Relaxed structures from a DFT study of Ga on Zr's site in HfZrO4 (P-1)

They can include metastable forms and reference structures, such as a clean host or a free molecule. Learned potentials proposed many of the starting structures, and made any amorphous part.

A periodic cell (GaHf24O96Zr23, charge -3), relaxed in r2SCAN:
144
Lattice="4.2063 -10.4216 -5.2528 -4.2767 -10.3946 5.2606 -6.9153 -0.0147 -10.4522" pbc="T T T"
Zr -3.561 -10.648 -14.154
O -2.737 -8.929 -13.163
O -4.284 -6.125 -12.264
O -4.351 -11.3 -12.25
Ga -0.752 -10.244 -11.999
Hf -3.079 -7.689 -11.568
Hf -3.143 -12.792 -11.545
O -4.876 -13.898 -11.261
O -4.87 -8.681 -11.27
O -6.741 -16.908 -10.559
O -6.742 -11.703 -10.56
O -6.706 -6.501 -10.561
O -6.672 -1.304 -10.6
O -1.692 -11.86 -10.399
O -2.184 -9.007 -10.163
O -3.928 -17.357 -9.659
O -4.016 -12.094 -9.67
O -3.932 -6.916 -9.663
Hf -5.667 -18.476 -9.356
Hf -5.628 -13.235 -9.362
Hf -0.474 -8.057 -9.415
Hf -5.594 -8.039 -9.367
Hf -5.608 -2.853 -9.361
Zr -2.688 -10.642 -8.956
Zr -2.697 -5.461 -8.956
Zr -7.838 -15.876 -8.902
Zr -2.727 -15.866 -8.945
Zr -7.841 -10.647 -8.918
Zr -7.813 -5.448 -8.91
O -4.447 -14.732 -8.654
O 0.698 -9.561 -8.672
O -4.467 -9.55 -8.642
O -4.423 -4.351 -8.65
O -1.104 -6.579 -7.968
O -6.388 -1.525 -8.023
O -6.204 -16.943 -7.935
O -6.273 -11.782 -7.936
O -1.08 -11.771 -7.904
O -6.244 -6.603 -7.939
O -6.766 -14.265 -7.703
O -1.621 -14.253 -7.735
O -6.767 -9.08 -7.706
O -1.58 -9.087 -7.67
O -6.734 -3.943 -7.685
O -3.403 -16.441 -6.999
O -8.567 -11.291 -6.994
O -3.426 -11.301 -7.024
O 1.721 -11.297 -7.049
O -8.549 -6.093 -7.002
O -3.405 -6.108 -7.021
Zr -5.172 -15.397 -6.73
Zr -5.158 -10.198 -6.737
Zr -0.017 -10.204 -6.741
Zr -5.14 -5.001 -6.724
Hf -2.292 -18.011 -6.294
Hf -7.399 -12.806 -6.285
Hf -2.247 -12.798 -6.314
Hf -7.385 -7.616 -6.29
Hf -2.227 -7.615 -6.318
O 1.173 -8.669 -6.055
O -9.127 -8.645 -6.063
O -3.975 -18.955 -5.985
O -9.117 -13.894 -6.025
O -3.972 -13.865 -6.028
O -3.94 -8.694 -6.024
O -3.954 -3.465 -6.035
O -0.664 -6.504 -5.35
O -5.835 -16.868 -5.32
O -0.679 -16.894 -5.337
O -5.83 -11.698 -5.331
O -0.677 -11.696 -5.322
O -5.791 -6.518 -5.331
O -6.302 -14.334 -5.092
O -1.162 -14.338 -5.117
O -6.259 -9.129 -5.115
O -1.139 -9.144 -5.091
O -6.273 -3.995 -5.1
O -1.116 -3.96 -5.11
O 2.103 -12.154 -4.463
O -2.997 -17.331 -4.364
O -8.154 -12.184 -4.39
O -2.99 -12.155 -4.415
O -2.979 -6.965 -4.412
O 2.142 -6.968 -4.438
O -2.97 -1.772 -4.41
Hf -4.724 -13.224 -4.126
Hf 0.418 -13.228 -4.15
Hf -4.714 -8.031 -4.129
Hf 0.43 -8.043 -4.14
Hf -4.726 -2.803 -4.126
Zr -1.817 -15.835 -3.7
Zr -6.986 -10.63 -3.678
Zr -1.805 -10.639 -3.692
Zr -1.8 -5.44 -3.704
O 1.526 -9.594 -3.464
O -8.659 -9.522 -3.544
O 1.571 -14.755 -3.442
O -3.55 -14.73 -3.412
O -3.528 -9.537 -3.422
O -3.525 -4.361 -3.429
O -0.24 -16.979 -2.725
O -5.243 -11.784 -2.731
O -0.236 -11.788 -2.719
O -0.209 -6.578 -2.729
O -5.329 -6.548 -2.726
O -0.768 -19.461 -2.531
O -5.869 -14.266 -2.476
O -0.727 -14.262 -2.484
O -0.733 -9.056 -2.479
O -5.832 -9.035 -2.493
O -0.689 -3.863 -2.493
O -2.54 -16.473 -1.766
O -7.48 -11.264 -1.793
O -2.522 -11.276 -1.765
O -2.511 -6.083 -1.776
Zr -4.286 -15.401 -1.504
Zr 0.853 -15.395 -1.508
Zr -4.286 -10.2 -1.517
Zr 0.869 -10.194 -1.518
Zr -4.254 -4.985 -1.515
Zr 0.906 -5.011 -1.525
Hf -1.379 -18.01 -1.085
Hf -6.491 -12.799 -1.066
Hf -1.372 -12.805 -1.072
Hf -1.354 -7.604 -1.072
Hf -1.328 -2.386 -1.081
O -3.094 -13.872 -0.791
O -3.077 -8.669 -0.8
O -3.051 -3.471 -0.804
O -4.918 -11.699 -0.086
O -0.307 -19.563 0.038
O -0.287 -14.344 0.127
O -5.392 -9.135 0.125
O -0.268 -9.133 0.128
O -0.249 -3.939 0.121
O -2.119 -12.168 0.839
O -2.1 -6.96 0.833
Hf -3.839 -13.236 1.116
Hf -3.83 -8.022 1.098
Zr -6.072 -10.634 1.531
O -2.666 -14.757 1.81
O -2.668 -9.551 1.788
O -4.478 -11.765 2.51
Zr -3.39 -10.178 3.719

A periodic cell (GaHf24O96Zr23, charge -2, atomic moments summing to 0.8 μB), relaxed in r2SCAN:
144
Lattice="4.2063 -10.4216 -5.2528 -4.2767 -10.3946 5.2606 -6.9153 -0.0147 -10.4522" pbc="T T T"
Zr -3.557 -10.644 -14.143
O -2.643 -8.987 -13.087
O -4.29 -6.119 -12.261
O -4.339 -11.301 -12.248
Ga -0.661 -10.209 -12.062
Hf -3.09 -7.676 -11.562
Hf -3.118 -12.776 -11.547
O -4.864 -13.89 -11.261
O -4.869 -8.679 -11.265
O -6.736 -16.908 -10.557
O -6.731 -11.703 -10.56
O -6.706 -6.5 -10.557
O -6.672 -1.3 -10.578
O -1.62 -11.773 -10.484
O -2.153 -9.036 -10.217
O -3.954 -12.123 -9.661
O -3.919 -6.928 -9.655
O -3.924 -17.369 -9.646
Hf -5.615 -13.234 -9.367
Hf -0.488 -8.066 -9.402
Hf -5.597 -8.038 -9.363
Hf -5.599 -2.838 -9.353
Hf -5.662 -18.469 -9.34
Zr -2.681 -10.636 -8.97
Zr -2.696 -5.456 -8.952
Zr -7.845 -15.864 -8.904
Zr -2.731 -15.861 -8.943
Zr -7.837 -10.645 -8.917
Zr -7.816 -5.442 -8.91
O -4.449 -14.739 -8.652
O -4.455 -9.552 -8.651
O 0.697 -9.56 -8.666
O -4.416 -4.342 -8.649
O -1.109 -6.584 -7.968
O -6.3 -1.45 -7.984
O -6.23 -16.954 -7.939
O -6.263 -11.778 -7.942
O -1.097 -11.776 -7.929
O -6.242 -6.587 -7.941
O -6.763 -14.263 -7.705
O -1.63 -14.262 -7.729
O -6.758 -9.069 -7.703
O -1.588 -9.08 -7.689
O -6.73 -3.899 -7.694
O -3.43 -16.477 -7.008
O -8.567 -11.294 -6.999
O -3.424 -11.296 -7.025
O 1.715 -11.3 -7.041
O -8.551 -6.1 -6.999
O -3.409 -6.098 -7.018
Zr -5.178 -15.399 -6.732
Zr -5.152 -10.198 -6.744
Zr -0.018 -10.204 -6.741
Zr -5.145 -4.994 -6.73
Hf -2.306 -18.022 -6.301
Hf -7.396 -12.805 -6.29
Hf -2.256 -12.8 -6.315
Hf -7.382 -7.608 -6.285
Hf -2.236 -7.609 -6.317
O -4.001 -19.058 -6
O -9.113 -13.885 -6.013
O -3.977 -13.875 -6.024
O -9.099 -8.68 -6.009
O -3.953 -8.684 -6.023
O 1.17 -8.675 -6.046
O -3.948 -3.469 -6.032
O -5.835 -16.879 -5.321
O -0.704 -16.905 -5.342
O -5.823 -11.696 -5.33
O -0.686 -11.699 -5.331
O -5.798 -6.505 -5.326
O -0.673 -6.498 -5.346
O -6.304 -14.334 -5.091
O -1.165 -14.343 -5.113
O -6.274 -9.137 -5.099
O -1.145 -9.14 -5.097
O -6.267 -3.96 -5.095
O -1.127 -3.947 -5.112
O -3.025 -17.352 -4.401
O -8.148 -12.16 -4.391
O -3.005 -12.155 -4.412
O 2.116 -12.156 -4.443
O -2.988 -6.96 -4.41
O 2.14 -6.959 -4.437
O -2.966 -1.766 -4.409
Hf -4.73 -13.23 -4.127
Hf 0.416 -13.228 -4.144
Hf -4.716 -8.028 -4.124
Hf 0.428 -8.038 -4.137
Hf -4.718 -2.8 -4.131
Zr -1.83 -15.847 -3.707
Zr -6.955 -10.636 -3.687
Zr -1.81 -10.64 -3.697
Zr -1.803 -5.434 -3.698
O 1.57 -14.752 -3.437
O -3.559 -14.739 -3.417
O 1.552 -9.57 -3.449
O -8.668 -9.526 -3.421
O -3.54 -9.54 -3.419
O -3.532 -4.348 -3.423
O -0.248 -16.978 -2.725
O -5.318 -11.774 -2.724
O -0.239 -11.78 -2.721
O -5.344 -6.56 -2.716
O -0.214 -6.574 -2.727
O -0.762 -19.464 -2.511
O -5.864 -14.261 -2.471
O -0.732 -14.265 -2.488
O -0.732 -9.057 -2.483
O -5.844 -9.047 -2.479
O -0.694 -3.858 -2.489
O -2.551 -16.489 -1.78
O -7.569 -11.27 -1.771
O -2.535 -11.286 -1.774
O -2.52 -6.085 -1.779
Zr -4.286 -15.401 -1.501
Zr 0.858 -15.386 -1.506
Zr -4.279 -10.191 -1.504
Zr 0.869 -10.19 -1.517
Zr -4.256 -4.985 -1.507
Zr 0.903 -5.003 -1.518
Hf -1.38 -18.009 -1.076
Hf -6.5 -12.798 -1.059
Hf -1.369 -12.806 -1.075
Hf -1.352 -7.597 -1.073
Hf -1.332 -2.389 -1.07
O -3.092 -13.877 -0.788
O -3.075 -8.671 -0.792
O -3.055 -3.47 -0.795
O -4.923 -11.694 -0.089
O -0.302 -19.551 0.076
O -0.282 -14.338 0.128
O -5.392 -9.133 0.136
O -0.27 -9.13 0.128
O -0.243 -3.932 0.126
O -2.123 -12.155 0.83
O -2.105 -6.948 0.827
Hf -3.841 -13.231 1.118
Hf -3.829 -8.017 1.106
Zr -6.068 -10.631 1.543
O -2.668 -14.743 1.818
O -2.661 -9.535 1.809
O -4.476 -11.762 2.521
Zr -3.386 -10.177 3.735

A periodic cell (GaHf12O48Zr11, charge +1), relaxed in r2SCAN:
72
Lattice="-6.0065 5.1987 -5.2178 -6.0416 -5.2094 -5.2139 -3.3502 0.0228 10.493" pbc="T T T"
O -8.629 -0.92 -7.063
Ga -10.367 -0.049 -6.751
O -9.218 1.615 -6.842
Hf -7.419 -2.379 -6.297
O -10.948 -1.247 -5.345
O -6.289 -3.92 -5.069
O -6.276 1.278 -5.11
O -11.271 1.33 -5.032
O -8.184 3.345 -4.556
O -8.144 -1.728 -4.417
Hf -9.847 -2.813 -4.106
Hf -4.767 -2.781 -4.083
Hf -9.909 2.437 -3.966
Zr -12.036 -0.199 -3.683
Zr -6.959 -0.217 -3.681
O -8.683 0.887 -3.436
O -5.362 -1.369 -2.685
O -10.486 -1.344 -2.705
O -5.319 3.839 -2.735
O -5.741 -3.984 -2.475
O -5.832 1.341 -2.483
O -10.96 1.36 -2.38
O -7.694 4.233 -1.876
O -12.818 -0.925 -1.81
O -7.659 -0.933 -1.79
O -2.511 -0.878 -1.816
Zr -9.354 0.203 -1.465
Zr -4.242 0.229 -1.492
Zr -14.489 0.245 -1.438
Hf -6.407 -2.442 -1.056
Hf -6.465 2.818 -1.077
O -8.156 1.706 -0.754
O -3.046 1.715 -0.764
O -8.11 -3.55 -0.724
O -10.03 -1.287 -0.072
O -4.874 -1.278 -0.073
O -5.373 1.297 0.143
O -10.467 1.277 0.208
O -7.223 -1.706 0.786
O -12.423 -1.598 0.809
O -7.229 3.54 0.78
Hf -8.916 -2.81 1.129
Hf -8.897 2.396 1.126
Zr -0.936 -0.255 1.494
Zr -6.048 -0.208 1.544
Zr -11.105 -0.243 1.604
O -2.624 0.88 1.819
O -7.705 -4.225 1.931
O -7.706 0.925 1.874
O -12.57 1.295 2.168
O -9.593 -1.333 2.546
O -9.56 3.867 2.536
O -4.476 -1.336 2.573
O -10.055 -3.825 2.803
O -9.98 1.36 2.789
O -4.917 1.36 2.78
O -6.812 -0.973 3.421
Zr -8.452 0.228 3.783
Zr -3.341 0.238 3.751
Hf -10.65 2.849 4.1
Hf -5.572 2.85 4.169
Hf -5.602 -2.383 4.257
O -7.246 1.711 4.512
O -7.205 -3.625 4.715
O -9.166 3.937 5.138
O -9.158 -1.28 5.183
O -4.031 -1.27 5.157
O -4.447 1.314 5.389
O -6.416 -1.603 6.04
Hf -8.039 2.403 6.361
Zr -5.146 -0.175 6.783
O -6.839 0.97 7.118

A periodic cell (GaHf12O48Zr11, charge +1), relaxed in HSE06:
72
Lattice="-6.0065 5.1987 -5.2178 -6.0416 -5.2094 -5.2139 -3.3502 0.0228 10.493" pbc="T T T"
O -8.69 -0.755 -7.186
Ga -10.231 0.179 -6.537
Hf -7.471 -2.331 -6.36
Hf -7.442 2.761 -6.303
O -9.152 1.678 -6.012
O -10.933 -1.161 -5.355
O -6.291 -3.897 -5.126
O -6.287 1.247 -5.113
O -11.473 1.358 -4.957
O -8.17 -1.642 -4.507
O -8.142 3.5 -4.439
Hf -9.846 -2.782 -4.11
Hf -4.825 -2.704 -4.111
Hf -9.847 2.389 -4.1
Zr -6.973 -0.195 -3.674
Zr -12.077 -0.173 -3.64
O -8.637 0.917 -3.359
O -5.404 3.777 -2.778
O -5.412 -1.353 -2.695
O -10.522 -1.325 -2.709
O -5.835 1.31 -2.465
O -5.491 -3.95 -2.445
O -10.924 1.371 -2.403
O -7.71 -0.953 -1.825
O -12.867 -0.93 -1.776
O -2.561 -0.894 -1.82
O -7.672 4.318 -1.84
Zr -14.615 0.134 -1.471
Zr -9.341 0.23 -1.471
Zr -4.261 0.234 -1.496
Hf -6.442 2.869 -1.095
Hf -6.443 -2.42 -1.027
O -3.089 1.766 -0.819
O -8.139 -3.537 -0.697
O -8.145 1.728 -0.747
O -10.058 -1.263 -0.085
O -4.928 -1.237 -0.09
O -10.448 1.29 0.169
O -5.364 1.32 0.156
O -7.274 -1.65 0.783
O -13.038 0.803 0.753
O -7.22 3.565 0.794
O -12.335 -1.795 0.852
Hf -8.948 -2.818 1.133
Hf -8.893 2.407 1.126
Zr -11.144 -0.245 1.481
Zr -6.047 -0.206 1.545
Zr -0.873 -0.244 1.519
O -7.734 0.92 1.886
O -2.539 0.998 1.857
O -7.732 -4.185 2.027
O -9.659 -1.335 2.525
O -4.468 -1.31 2.523
O -9.593 3.885 2.531
O -10.129 -3.852 2.776
O -10.098 1.351 2.75
O -4.916 1.354 2.755
O -6.834 -0.988 3.437
Zr -8.5 0.243 3.741
Zr -3.328 0.266 3.709
Hf -5.487 -2.327 4.179
Hf -5.601 2.816 4.157
O -7.293 1.686 4.466
O -7.109 -3.731 4.693
O -9.161 -1.278 5.144
O -4.02 -1.247 5.135
O -9.183 3.906 5.139
O -4.456 1.28 5.368
O -6.36 -1.756 6.076
Hf -8.061 2.386 6.361
Zr -5.184 -0.192 6.785
O -6.896 0.864 7.079

A periodic cell (GaHf12O48Zr11, charge -1), relaxed in HSE06:
72
Lattice="-6.0065 5.1987 -5.2178 -6.0416 -5.2094 -5.2139 -3.3502 0.0228 10.493" pbc="T T T"
O -8.552 -0.907 -7.044
Ga -10.149 0.157 -6.839
Hf -7.373 -2.374 -6.307
Hf -7.419 2.764 -6.303
O -9.152 1.654 -5.998
O -10.912 -1.128 -5.385
O -6.26 -3.943 -5.056
O -6.261 1.254 -5.091
O -11.515 1.418 -4.901
O -8.11 -1.724 -4.417
O -8.118 3.467 -4.434
Hf -9.829 -2.795 -4.115
Hf -9.835 2.349 -4.106
Zr -12.038 -0.171 -3.687
Zr -6.914 -0.24 -3.676
O -8.614 0.88 -3.366
O -5.328 3.826 -2.75
O -5.345 -1.384 -2.717
O -10.482 -1.34 -2.718
O -5.805 1.33 -2.469
O -5.753 -3.946 -2.396
O -10.915 1.331 -2.4
O -12.803 -0.879 -1.775
O -7.646 -0.909 -1.792
O -2.546 -0.903 -1.821
O -7.668 4.304 -1.818
Zr -14.517 0.216 -1.46
Zr -9.326 0.231 -1.469
Zr -4.241 0.23 -1.504
Hf -6.426 -2.44 -1.05
Hf -6.412 2.876 -1.081
O -8.194 -3.486 -0.761
O -8.142 1.735 -0.754
O -3.041 1.722 -0.787
O -10.043 -1.266 -0.094
O -4.911 -1.226 -0.101
O -5.357 1.325 0.145
O -10.467 1.287 0.181
O -12.358 -1.721 0.829
O -7.263 -1.67 0.816
O -7.179 3.515 0.806
Hf -8.942 -2.808 1.124
Hf -8.904 2.408 1.127
Zr -6.031 -0.214 1.54
Zr -0.877 -0.235 1.537
Zr -11.158 -0.214 1.567
O -2.595 0.913 1.829
O -7.785 -4.308 1.868
O -12.848 0.875 1.864
O -7.729 0.913 1.862
O -9.585 -1.337 2.536
O -4.473 -1.341 2.513
O -9.58 3.867 2.525
O -10.087 -3.849 2.798
O -10.05 1.347 2.789
O -4.919 1.357 2.756
O -6.774 -0.879 3.444
Zr -3.352 0.238 3.715
Zr -8.484 0.235 3.755
Hf -5.58 -2.38 4.174
Hf -5.572 2.841 4.152
O -7.299 -3.482 4.482
O -7.284 1.729 4.464
O -4.01 -1.253 5.127
O -9.152 3.932 5.139
O -9.142 -1.257 5.158
O -4.474 1.283 5.376
O -6.326 -1.717 6.064
Hf -8.034 -2.84 6.402
Hf -8.042 2.402 6.354
Zr -5.134 -0.212 6.784
O -6.851 0.894 7.08

A periodic cell (GaHf12O48Zr11, charge -2, net moment 1 μB), relaxed in HSE06:
72
Lattice="-6.0065 5.1987 -5.2178 -6.0416 -5.2094 -5.2139 -3.3502 0.0228 10.493" pbc="T T T"
O -8.439 -0.874 -7.034
Ga -9.993 0.215 -6.8
Hf -7.357 -2.406 -6.304
Hf -7.373 2.812 -6.282
O -9.071 1.757 -5.984
O -6.269 -3.964 -5.154
O -10.975 -1.344 -5.195
O -6.255 1.252 -5.085
O -11.505 1.388 -4.917
O -8.1 -1.753 -4.399
O -8.101 3.48 -4.408
Hf -9.855 -2.799 -4.11
Hf -9.819 2.36 -4.121
Zr -12.021 -0.208 -3.682
Zr -6.909 -0.25 -3.668
O -8.619 0.862 -3.376
O -5.417 3.771 -2.764
O -10.449 -1.345 -2.653
O -5.288 -1.334 -2.712
O -5.987 -3.767 -2.611
O -5.809 1.309 -2.459
O -10.91 1.321 -2.4
O -12.791 -0.88 -1.771
O -7.628 -0.901 -1.785
O -2.507 -0.857 -1.803
O -7.661 4.332 -1.778
Zr -14.512 0.222 -1.487
Zr -9.332 0.219 -1.466
Zr -4.247 0.217 -1.496
Hf -6.421 -2.458 -1.075
Hf -6.418 2.866 -1.061
O -8.211 -3.469 -0.777
O -8.152 1.73 -0.758
O -3.062 1.753 -0.808
O -10.042 -1.261 -0.067
O -4.896 -1.261 -0.1
O -5.37 1.249 0.143
O -10.474 1.286 0.176
O -7.257 -1.677 0.817
O -7.259 3.537 0.816
O -12.357 -1.724 0.856
Hf -8.932 -2.809 1.121
Hf -8.914 2.406 1.125
Zr -6.032 -0.231 1.536
Zr -11.154 -0.211 1.57
Zr -0.869 -0.207 1.554
O -2.662 0.842 1.805
O -12.853 0.899 1.836
O -7.775 -4.314 1.852
O -7.735 0.905 1.857
O -4.48 -1.355 2.516
O -9.534 -1.34 2.536
O -9.576 3.878 2.52
O -10.089 -3.842 2.758
O -10.045 1.364 2.793
O -4.949 1.363 2.76
O -6.767 -0.871 3.458
Zr -8.482 0.233 3.749
Zr -3.352 0.235 3.705
Hf -5.585 -2.388 4.174
Hf -5.569 2.836 4.172
O -7.306 -3.471 4.462
O -7.292 1.739 4.459
O -4.026 -1.255 5.123
O -9.116 3.944 5.138
O -9.141 -1.26 5.167
O -4.478 1.283 5.367
O -6.328 -1.718 6.07
Hf -8.072 -2.832 6.379
Hf -8.055 2.402 6.371
Zr -5.149 -0.207 6.778
O -6.854 0.896 7.074

A periodic cell (GaHf12O48Zr11, charge -3), relaxed in HSE06:
72
Lattice="-6.0065 5.1987 -5.2178 -6.0416 -5.2094 -5.2139 -3.3502 0.0228 10.493" pbc="T T T"
O -8.34 -0.877 -7.065
Ga -10.108 0.178 -6.73
Hf -7.348 -2.402 -6.307
Hf -7.359 2.826 -6.272
O -9.032 1.853 -5.961
O -6.259 -3.98 -5.183
O -11.049 -1.439 -5.087
O -6.254 1.245 -5.086
O -11.53 1.414 -4.859
O -8.103 -1.751 -4.395
O -8.089 3.519 -4.385
Hf -9.851 -2.808 -4.094
Hf -9.793 2.364 -4.135
Zr -6.905 -0.257 -3.66
Zr -12.025 -0.213 -3.667
O -8.608 0.863 -3.367
O -5.511 3.682 -2.805
O -6.083 -3.694 -2.692
O -5.267 -1.333 -2.704
O -10.431 -1.344 -2.619
O -10.899 1.315 -2.386
O -5.809 1.271 -2.446
O -12.783 -0.873 -1.76
O -7.618 -0.909 -1.776
O -2.483 -0.827 -1.799
O -7.656 4.348 -1.751
Zr -14.512 0.229 -1.494
Zr -9.332 0.209 -1.459
Zr -4.238 0.212 -1.489
Hf -6.411 -2.466 -1.078
Hf -6.44 2.85 -1.052
O -8.212 -3.462 -0.784
O -8.145 1.721 -0.755
O -3.07 1.77 -0.809
O -10.044 -1.261 -0.052
O -4.886 -1.269 -0.099
O -5.363 1.217 0.143
O -10.459 1.294 0.16
O -7.249 -1.676 0.812
O -7.311 3.559 0.82
O -12.36 -1.748 0.859
Hf -8.926 -2.803 1.119
Hf -8.923 2.404 1.128
Zr -6.029 -0.238 1.534
Zr -11.189 -0.204 1.582
Zr -0.862 -0.203 1.553
O -12.836 0.909 1.7
O -7.787 -4.324 1.843
O -2.68 0.818 1.805
O -7.727 0.907 1.849
O -4.474 -1.358 2.52
O -9.444 -1.348 2.535
O -9.579 3.89 2.516
O -10.094 -3.831 2.744
O -10.029 1.377 2.785
O -4.948 1.369 2.762
O -6.744 -0.851 3.463
Zr -8.484 0.22 3.737
Zr -3.346 0.233 3.713
Hf -5.578 -2.387 4.172
Hf -5.566 2.833 4.185
O -7.326 -3.427 4.403
O -7.293 1.738 4.442
O -4.027 -1.252 5.124
O -9.093 3.946 5.128
O -9.14 -1.258 5.176
O -4.478 1.285 5.364
O -6.328 -1.706 6.064
Hf -8.071 -2.835 6.36
Hf -8.058 2.38 6.359
Zr -5.15 -0.203 6.772
O -6.856 0.892 7.072

A periodic cell (GaHf12O48Zr11, net moment 1 μB), relaxed in HSE06:
72
Lattice="-6.0065 5.1987 -5.2178 -6.0416 -5.2094 -5.2139 -3.3502 0.0228 10.493" pbc="T T T"
O -8.567 -0.916 -7.041
Ga -10.25 -0.008 -6.937
Hf -7.374 -2.381 -6.3
Hf -7.284 2.834 -6.314
O -9.127 1.545 -6.013
O -10.936 -1.135 -5.409
O -6.259 -3.935 -5.051
O -6.264 1.271 -5.1
O -11.483 1.446 -4.889
O -8.118 3.47 -4.468
O -8.117 -1.725 -4.424
Hf -9.831 -2.799 -4.12
Hf -9.867 2.405 -4.038
Zr -12.035 -0.166 -3.704
Zr -6.921 -0.24 -3.685
O -8.632 0.892 -3.43
O -5.333 3.819 -2.759
O -5.355 -1.39 -2.707
O -10.485 -1.33 -2.734
O -5.801 1.32 -2.474
O -5.763 -3.964 -2.381
O -10.903 1.354 -2.389
O -2.569 -0.983 -1.83
O -12.795 -0.874 -1.79
O -7.657 -0.906 -1.812
O -7.682 4.288 -1.836
Zr -9.337 0.216 -1.477
Zr -4.241 0.22 -1.498
Zr -14.48 0.251 -1.461
Hf -6.437 2.855 -1.08
Hf -6.432 -2.438 -1.043
O -8.155 1.723 -0.765
O -3.034 1.699 -0.784
O -8.184 -3.493 -0.748
O -10.045 -1.26 -0.1
O -4.888 -1.241 -0.09
O -5.361 1.316 0.141
O -10.469 1.288 0.189
O -12.361 -1.706 0.833
O -7.268 -1.648 0.801
O -7.188 3.525 0.795
Hf -8.943 -2.798 1.126
Hf -8.899 2.406 1.118
Zr -6.047 -0.198 1.543
Zr -0.909 -0.227 1.529
Zr -11.158 -0.205 1.57
O -2.602 0.92 1.84
O -7.762 -4.277 1.877
O -12.85 0.888 1.902
O -7.726 0.925 1.867
O -9.597 -1.329 2.539
O -4.473 -1.324 2.533
O -9.562 3.876 2.545
O -10.077 -3.853 2.802
O -10.038 1.366 2.789
O -4.916 1.366 2.762
O -6.778 -0.885 3.438
Zr -3.351 0.25 3.732
Zr -8.479 0.226 3.755
Hf -5.584 -2.368 4.199
Hf -5.577 2.849 4.153
O -7.285 -3.478 4.509
O -7.284 1.726 4.473
O -4.01 -1.246 5.146
O -9.125 3.948 5.136
O -9.144 -1.252 5.166
O -4.473 1.29 5.384
O -6.334 -1.703 6.067
Hf -8.039 -2.836 6.415
Hf -8.016 2.381 6.361
Zr -5.131 -0.209 6.788
O -6.836 0.893 7.099

A periodic cell (GaHf12O48Zr11, charge +1), relaxed in DD-RSH-CAM:
72
Lattice="-6.0065 5.1987 -5.2178 -6.0416 -5.2094 -5.2139 -3.3502 0.0228 10.493" pbc="T T T"
O -8.698 -0.759 -7.198
Ga -10.225 0.185 -6.53
Hf -7.473 -2.332 -6.362
Hf -7.444 2.76 -6.303
O -9.14 1.665 -5.988
O -10.943 -1.157 -5.367
O -6.274 -3.901 -5.119
O -6.275 1.245 -5.105
O -11.463 1.362 -4.947
O -8.175 -1.632 -4.518
O -8.15 3.515 -4.456
Hf -9.839 -2.785 -4.106
Hf -4.829 -2.7 -4.112
Hf -9.844 2.391 -4.097
Zr -6.981 -0.193 -3.672
Zr -12.08 -0.173 -3.644
O -8.625 0.931 -3.339
O -5.432 3.766 -2.792
O -5.429 -1.352 -2.703
O -10.536 -1.323 -2.719
O -5.821 1.301 -2.456
O -5.476 -3.948 -2.434
O -10.911 1.367 -2.395
O -7.685 4.305 -1.855
O -7.722 -0.962 -1.839
O -12.878 -0.943 -1.797
O -2.577 -0.917 -1.845
Zr -14.614 0.131 -1.476
Zr -9.338 0.231 -1.468
Zr -4.256 0.236 -1.495
Hf -6.446 2.867 -1.097
Hf -6.447 -2.421 -1.025
O -3.072 1.747 -0.799
O -8.131 -3.553 -0.681
O -8.135 1.712 -0.731
O -10.071 -1.261 -0.091
O -4.94 -1.235 -0.097
O -10.434 1.289 0.175
O -5.35 1.322 0.163
O -12.348 -1.778 0.831
O -7.28 -1.64 0.77
O -13.012 0.836 0.789
O -7.228 3.58 0.777
Hf -8.944 -2.82 1.134
Hf -8.887 2.408 1.125
Zr -11.147 -0.247 1.476
Zr -6.051 -0.206 1.543
Zr -0.879 -0.249 1.517
O -7.723 0.931 1.9
O -2.53 1.004 1.875
O -7.724 -4.177 2.042
O -9.674 -1.337 2.516
O -4.484 -1.308 2.517
O -9.603 3.892 2.523
O -10.117 -3.858 2.782
O -10.081 1.351 2.758
O -4.9 1.351 2.763
O -6.841 -0.99 3.416
Zr -8.495 0.242 3.739
Zr -3.324 0.264 3.712
Hf -5.496 -2.327 4.176
Hf -5.606 2.815 4.154
O -7.286 1.669 4.481
O -7.097 -3.751 4.712
O -9.173 -1.281 5.135
O -4.033 -1.249 5.129
O -9.194 3.908 5.13
O -4.446 1.28 5.373
O -6.379 -1.725 6.046
Hf -8.059 2.383 6.361
Zr -5.188 -0.192 6.782
O -6.878 0.887 7.103
